Relaxed structures: F-43m ZnTe(110) on Fd-3m Y2Ti2O7(110)

3 cells of ZnTe(110) on 1 of Y2Ti2O7(110), with [1-1-2] along [1-10]; the film is strained by −4.4% and −4.4% in the plane and +3.6% along its normal. The learned potential PET-MAD placed the film on the substrate, for up to three pairs of terminations. DFT then relaxed up to 6 Å on each side of the interface, with the rest of the substrate held and the rest of the film rigid, and the same atoms of each slab alone.

The interface (84 O, 27 Te, 24 Ti, 24 Y and 27 Zn atoms), relaxed in r2SCAN+rVV10:
186
Lattice="7.1271 0 0 0 10.0793 0 0 0 56" pbc="T T F"
O 2 2.576 7.106
O 5.124 2.575 7.103
Y 7.125 4.025 7.423
Ti 3.562 3.559 7.46
O 2.16 5.068 7.64
O 4.972 5.071 7.641
O 0.002 5.932 8.726
O 3.562 0.152 9.048
O 3.564 7.019 9.038
O 0 9.928 8.998
Y 1.793 1.359 9.081
Y 5.333 1.358 9.081
O 7.126 2.785 9.119
Ti 1.869 6.147 9.131
Ti 5.257 6.149 9.13
O 3.563 3.017 9.175
O 1.45 7.645 10.392
O 5.677 7.645 10.392
O 2 5.03 10.563
O 5.125 5.031 10.561
Y 3.565 8.757 10.581
Ti 0 8.946 10.561
Ti 3.565 3.728 11.035
Y 0.001 3.649 11.077
O 1.444 0.04 11.193
O 5.68 0.04 11.19
O 2.118 2.55 11.237
O 5.01 2.55 11.238
O 3.563 4.652 12.633
Y 5.402 6.449 12.638
Y 1.722 6.451 12.636
O 3.562 7.64 12.576
O 7.126 8.039 12.639
O 3.566 0.519 12.702
Ti 1.795 1.181 12.671
Ti 5.347 1.183 12.672
O 0 2.076 12.684
O 7.125 5.097 12.69
O 1.461 0 14.116
O 5.666 0 14.116
O 2.103 2.52 14.116
O 5.024 2.52 14.116
Y 0 3.78 14.437
Ti 3.564 3.78 14.437
Ti 0 8.819 14.437
Y 3.564 8.819 14.437
O 2.103 5.04 14.758
O 5.024 5.04 14.758
O 1.461 7.559 14.758
O 5.666 7.559 14.758
O 3.564 0 16.219
Y 1.782 1.26 16.219
Y 5.345 1.26 16.219
O 0 2.52 16.219
O 3.564 2.974 16.219
O 0 5.494 16.219
Ti 1.782 6.3 16.219
Ti 5.345 6.3 16.219
O 3.564 7.106 16.219
O 0 9.625 16.219
O 2.103 5.04 17.68
O 5.024 5.04 17.68
O 1.461 7.559 17.68
O 5.666 7.559 17.68
Y 0 3.78 18.001
Ti 3.564 3.78 18.001
Ti 0 8.819 18.001
Y 3.564 8.819 18.001
O 1.461 0 18.322
O 5.666 0 18.322
O 2.103 2.52 18.322
O 5.024 2.52 18.322
O 3.564 0.454 19.782
Ti 1.782 1.26 19.782
Ti 5.345 1.26 19.782
O 0 2.066 19.782
O 3.564 4.586 19.782
O 0 5.04 19.782
Y 1.782 6.3 19.782
Y 5.345 6.3 19.782
O 3.564 7.559 19.782
O 0 8.013 19.782
O 1.461 0 21.243
O 5.666 0 21.243
O 2.103 2.52 21.243
O 5.024 2.52 21.243
Y 0 3.78 21.564
Ti 3.564 3.78 21.564
Ti 0 8.819 21.564
Y 3.564 8.819 21.564
O 2.103 5.04 21.885
O 5.024 5.04 21.885
O 1.461 7.559 21.885
O 5.666 7.559 21.885
O 3.533 0.038 23.319
Y 1.803 1.365 23.298
O 0.006 5.541 23.312
Ti 1.784 6.24 23.323
Ti 5.361 6.235 23.324
O 3.571 7.104 23.32
Y 5.251 1.42 23.374
O 7.119 2.584 23.404
O 3.529 2.991 23.351
O 0.064 9.679 23.366
O 5.699 7.592 24.728
O 2.145 5.076 24.785
O 5.025 5.084 24.819
O 1.479 7.602 24.776
Y 3.608 8.677 24.962
Ti 0.001 8.765 24.994
O 5.522 0.019 25.331
Y 7.101 3.737 25.369
Ti 3.579 3.934 25.412
O 4.996 2.601 25.515
O 2.07 2.616 25.638
O 1.537 10.069 25.57
Ti 5.37 1.103 26.804
O 7.076 8.041 26.791
Ti 1.663 1.233 26.873
O 0.054 5.197 26.889
Y 1.818 6.411 26.88
O 3.675 7.829 26.934
O 7.053 1.992 26.961
O 3.583 4.879 26.991
Y 5.394 6.364 26.971
O 3.517 0.968 27.32
O 5.692 9.89 28.034
Ti 0.034 8.624 28.524
O 1.367 0.243 28.644
O 1.634 7.767 28.676
Y 3.435 9.173 28.685
O 5.978 7.31 29.031
Zn 0.76 0.994 30.436
Te 0.729 3.55 30.419
Te 3.318 6.664 30.93
Te 5.49 0.041 30.991
Zn 5.719 7.466 31.008
Zn 2.973 4.188 31.389
Te 1.971 0.085 32.841
Zn 7.026 4.057 32.878
Te 6.966 6.645 33.092
Zn 2.242 7.598 33.08
Te 4.542 3.287 33.168
Zn 4.448 0.699 33.262
Zn 1.026 0.763 35.227
Te 0.908 3.34 35.236
Zn 3.351 4.164 35.325
Te 3.303 6.74 35.303
Zn 5.775 7.43 35.27
Te 5.702 10.007 35.359
Zn 4.561 0.772 37.518
Te 4.487 3.344 37.519
Zn 6.937 4.132 37.518
Te 6.863 6.704 37.519
Zn 2.186 7.492 37.518
Te 2.111 10.064 37.519
Zn 0.998 0.772 39.748
Te 0.923 3.344 39.748
Zn 3.373 4.132 39.748
Te 3.299 6.704 39.748
Zn 5.749 7.492 39.748
Te 5.675 10.064 39.748
Zn 4.561 0.772 41.977
Te 4.487 3.344 41.977
Zn 6.937 4.132 41.977
Te 6.863 6.704 41.977
Zn 2.186 7.492 41.977
Te 2.111 10.064 41.977
Te 5.648 0.004 44.24
Zn 0.978 0.787 44.161
Te 0.897 3.364 44.24
Zn 3.354 4.146 44.161
Te 3.273 6.723 44.24
Zn 5.73 7.506 44.161
Te 4.488 3.349 46.37
Te 6.864 6.709 46.37
Te 2.113 10.069 46.37
Zn 4.585 0.761 46.55
Zn 6.96 4.121 46.55
Zn 2.209 7.48 46.55
Zn 0.587 1.071 48.111
Zn 2.963 4.431 48.111
Zn 5.338 7.791 48.111
Te 5.507 0.113 48.914
Te 0.755 3.473 48.914
Te 3.131 6.833 48.914

The strained slab of F-43m ZnTe(110) alone (27 Te and 27 Zn atoms), relaxed in r2SCAN+rVV10:
54
Lattice="7.1271 0 0 0 10.0793 0 0 0 32" pbc="T T F"
Te 5.506 0.103 6.838
Te 0.755 3.465 6.84
Te 3.13 6.823 6.838
Zn 0.591 1.062 7.637
Zn 2.966 4.42 7.638
Zn 5.343 7.778 7.638
Zn 4.575 0.765 9.188
Zn 6.951 4.125 9.188
Zn 2.201 7.486 9.188
Te 4.479 3.353 9.392
Te 6.856 6.713 9.392
Te 2.101 10.074 9.392
Te 5.628 0.019 11.516
Te 0.876 3.38 11.515
Te 3.253 6.74 11.516
Zn 0.959 0.802 11.593
Zn 3.335 4.162 11.593
Zn 5.711 7.521 11.593
Te 2.091 0.001 13.786
Zn 4.541 0.789 13.785
Te 4.466 3.361 13.786
Zn 6.916 4.149 13.785
Te 6.842 6.721 13.786
Zn 2.165 7.508 13.785
Te 5.654 0.001 16.015
Zn 0.977 0.789 16.015
Te 0.903 3.361 16.015
Zn 3.353 4.149 16.015
Te 3.278 6.721 16.015
Zn 5.728 7.508 16.015
Te 2.091 0.001 18.244
Zn 4.541 0.789 18.244
Te 4.466 3.361 18.244
Zn 6.916 4.149 18.244
Te 6.842 6.721 18.244
Zn 2.165 7.508 18.244
Zn 0.958 0.803 20.429
Zn 3.333 4.163 20.429
Zn 5.709 7.523 20.429
Te 5.628 0.021 20.507
Te 0.876 3.38 20.507
Te 3.252 6.74 20.507
Te 2.092 0.006 22.637
Te 4.468 3.366 22.637
Te 6.843 6.726 22.637
Zn 4.564 0.778 22.817
Zn 6.94 4.137 22.817
Zn 2.188 7.497 22.817
Zn 0.566 1.088 24.379
Zn 2.942 4.448 24.379
Zn 5.318 7.808 24.379
Te 5.486 0.13 25.181
Te 0.735 3.49 25.181
Te 3.11 6.849 25.181
